Relaxed structures: Im-3m Nb(110) on I4mm BaSrTi2O6(100) [perovskite (110)]

6 cells of Nb(110) on 1 of BaSrTi2O6(100), with [1-1-1] along [010]; the film is strained by −1.8% and −2.3% in the plane and +3.4% along its normal. The learned potential PET-MAD placed the film on the substrate, for up to three pairs of terminations. DFT then relaxed up to 6 Å on each side of the interface, with the rest of the substrate held and the rest of the film rigid, and the same atoms of each slab alone.

The interface (Ba7Nb30O42Sr7Ti14), relaxed in r2SCAN+rVV10:
100
Lattice="5.5771 0 0 0 7.928 0 0 0 43.2" pbc="T T F"
O 1.207 2.054 6.595
O 4.337 5.779 6.594
Ba 5.574 7.88 7.517
O 2.77 7.865 7.639
Ti 2.512 1.963 7.755
O 2.804 3.895 7.754
Sr 5.548 3.917 7.766
Ti 3.041 5.895 7.763
O 1.213 5.858 8.949
O 4.341 1.905 8.969
O 1.497 1.866 9.244
O 4.062 5.955 9.25
Ti 5.515 1.982 10.479
Ba 2.774 3.931 10.52
O 5.566 3.871 10.476
Ti 0.052 5.98 10.476
O 0.016 7.843 10.487
Sr 2.796 7.917 10.512
O 1.398 1.908 11.882
O 4.179 1.908 11.882
O 1.391 5.872 11.889
O 4.186 5.872 11.889
Ti 2.788 1.984 13.28
O 2.788 3.88 13.28
Sr 0 3.954 13.28
Ti 2.788 5.948 13.28
O 2.788 7.844 13.28
Ba 0 7.895 13.28
O 1.398 1.908 14.678
O 4.179 1.908 14.678
O 1.391 5.872 14.671
O 4.186 5.872 14.671
Ti 0 1.984 16.069
O 0 3.88 16.069
Ba 2.788 3.931 16.069
Ti 0 5.948 16.069
O 0 7.844 16.069
Sr 2.788 7.918 16.069
O 1.398 1.908 17.459
O 4.179 1.908 17.459
O 1.391 5.872 17.466
O 4.186 5.872 17.466
Ti 2.788 1.984 18.857
O 2.788 3.88 18.857
Sr 0 3.954 18.857
Ti 2.788 5.948 18.857
O 2.788 7.844 18.857
Ba 0 7.895 18.857
O 1.43 1.907 20.33
O 4.205 1.928 20.282
O 1.374 5.88 20.28
O 4.154 5.897 20.326
Ti 5.568 1.909 21.614
Ba 2.79 3.916 21.642
Ti 0.012 5.916 21.617
Sr 2.791 7.884 21.563
O 0.002 3.907 21.711
O 0.002 7.871 21.668
O 4.167 1.846 23.088
O 1.416 5.967 23.088
O 1.406 1.894 23.231
O 4.178 5.927 23.228
Sr 0.005 3.91 24.201
Ba 0.004 7.873 24.376
Ti 2.847 1.981 24.462
O 2.795 3.91 24.529
Ti 2.739 5.84 24.464
O 2.793 7.874 25.025
O 4.55 2.197 25.832
O 1.036 5.621 25.833
Nb 3.186 1.208 27.202
Nb 4.108 3.84 27.221
Nb 1.482 3.98 27.218
Nb 2.403 6.614 27.201
Nb 0.424 1.352 27.295
Nb 5.164 6.471 27.297
Nb 2.313 2.581 29.599
Nb 5.109 2.587 29.579
Nb 0.483 5.232 29.58
Nb 3.278 5.237 29.598
Nb 1.416 7.874 29.612
Nb 4.174 7.872 29.612
Nb 0.472 1.266 31.994
Nb 3.26 1.266 31.994
Nb 1.401 3.908 31.994
Nb 4.19 3.908 31.994
Nb 2.331 6.551 31.994
Nb 5.12 6.551 31.994
Nb 2.33 2.589 34.403
Nb 5.118 2.589 34.403
Nb 0.471 5.232 34.403
Nb 3.259 5.232 34.403
Nb 1.4 7.875 34.403
Nb 4.189 7.875 34.403
Nb 0.469 1.268 36.69
Nb 3.257 1.268 36.69
Nb 1.398 3.911 36.69
Nb 4.187 3.911 36.69
Nb 2.328 6.553 36.69
Nb 5.117 6.553 36.69

The strained slab of Im-3m Nb(110) alone (Nb30), relaxed in r2SCAN+rVV10:
30
Lattice="5.5771 0 0 0 7.928 0 0 0 22.4" pbc="T T F"
Nb 0.485 1.263 6.523
Nb 3.273 1.263 6.523
Nb 1.414 3.906 6.523
Nb 4.203 3.906 6.523
Nb 2.344 6.549 6.523
Nb 5.132 6.549 6.523
Nb 2.344 2.584 8.811
Nb 5.133 2.584 8.811
Nb 0.485 5.226 8.811
Nb 3.273 5.226 8.811
Nb 1.415 7.869 8.811
Nb 4.203 7.869 8.811
Nb 0.486 1.262 11.197
Nb 3.274 1.262 11.197
Nb 1.415 3.905 11.197
Nb 4.204 3.905 11.197
Nb 2.345 6.548 11.197
Nb 5.133 6.548 11.197
Nb 2.344 2.586 13.606
Nb 5.132 2.586 13.606
Nb 0.485 5.229 13.606
Nb 3.273 5.229 13.606
Nb 1.414 7.872 13.606
Nb 4.203 7.872 13.606
Nb 0.483 1.265 15.893
Nb 3.271 1.265 15.893
Nb 1.412 3.907 15.893
Nb 4.201 3.907 15.893
Nb 2.342 6.55 15.893
Nb 5.13 6.55 15.893
